Relaxed crystal structures

Zr5FeSn2 (I4/mcm), relaxed in r2SCAN:
{"group": "I4/mcm", "cell": {"a": 11.258, "c": 5.408}, "sites": [["Zr", "4b", 0, 0.5, 0.25], ["Zr", "16k", 0.0734, 0.2054, 0], ["Fe", "4a", 0, 0, 0.25], ["Sn", "8h", 0.1641, 0.6641, 0]]}

Zr5FeAl2 (I4/mcm), relaxed in r2SCAN:
{"group": "I4/mcm", "cell": {"a": 11.081, "c": 5.256}, "sites": [["Zr", "4b", 0, 0.5, 0.25], ["Zr", "16k", 0.0771, 0.21, 0], ["Fe", "4a", 0, 0, 0.25], ["Al", "8h", 0.1627, 0.6627, 0]]}

Zr4FeAl2 (Cmmm), relaxed in r2SCAN:
{"group": "Cmmm", "cell": {"a": 5.461, "b": 9.236, "c": 5.334}, "sites": [["Zr", "4k", 0, 0, 0.2555], ["Zr", "4j", 0, 0.3369, 0.5], ["Fe", "2b", 0.5, 0, 0], ["Al", "4e", 0.25, 0.25, 0]]}

Zr8Fe2Al9 (P-6m2), relaxed in r2SCAN:
{"group": "P-6m2", "cell": {"a": 5.341, "c": 13.86}, "sites": [["Zr", "1c", "1/3", "2/3", 0], ["Zr", "1e", "2/3", "1/3", 0], ["Zr", "2g", 0, 0, 0.094], ["Zr", "2g", 0, 0, 0.3127], ["Zr", "2h", "1/3", "2/3", 0.3839], ["Fe", "2i", "2/3", "1/3", 0.3484], ["Al", "6n", 0.4996, 0.5004, 0.1955], ["Al", "3k", 0.8336, 0.1664, 0.5]]}

Zr4Al3 (P6/mmm), no spin, relaxed in r2SCAN:
{"group": "P6/mmm", "cell": {"a": 5.441, "c": 5.392}, "sites": [["Zr", "2e", 0, 0, 0.2609], ["Zr", "2d", "1/3", "2/3", 0.5], ["Al", "3f", 0.5, 0, 0]]}

Zr5FeAl4 (Cm), relaxed in r2SCAN:
{"group": "Cm", "cell": {"a": 9.312, "b": 5.392, "c": 15.232, "beta": 101.82}, "sites": [["Zr", "2a", 0.031, 0, 0.0929], ["Zr", "2a", 0.0898, 0, 0.268], ["Zr", "2a", 0.396, 0, 0.1805], ["Zr", "2a", 0.725, 0, 0.1812], ["Zr", "2a", 0.1522, 0, 0.4637], ["Zr", "2a", 0.9676, 0, 0.9042], ["Zr", "2a", 0.9104, 0, 0.7295], ["Zr", "2a", 0.2724, 0, 0.8182], ["Zr", "2a", 0.6053, 0, 0.8183], ["Zr", "2a", 0.8374, 0, 0.5265], ["Fe", "2a", 0.505, 0, 0.4955], ["Fe", "2a", 0.6203, 0, 0.3641], ["Al", "2a", 0.4995, 0, -0.001], ["Al", "4b", 0.2495, 0.25, -0.0009], ["Al", "4b", 0.3692, 0.2502, 0.3577], ["Al", "2a", 0.3786, 0, 0.6365], ["Al", "4b", 0.1293, 0.249, 0.6387]]}

Hf2Zr2Al3 (P6/mmm), no spin, relaxed in r2SCAN:
{"group": "P6/mmm", "cell": {"a": 5.397, "c": 5.366}, "sites": [["Zr", "2e", 0, 0, 0.2627], ["Hf", "2d", "1/3", "2/3", 0.5], ["Al", "3f", 0.5, 0, 0]]}

Zr2Ti2Al3 (P6/mmm), no spin, relaxed in r2SCAN:
{"group": "P6/mmm", "cell": {"a": 5.287, "c": 5.237}, "sites": [["Zr", "2e", 0, 0, 0.2645], ["Ti", "2d", "1/3", "2/3", 0.5], ["Al", "3f", 0.5, 0, 0]]}
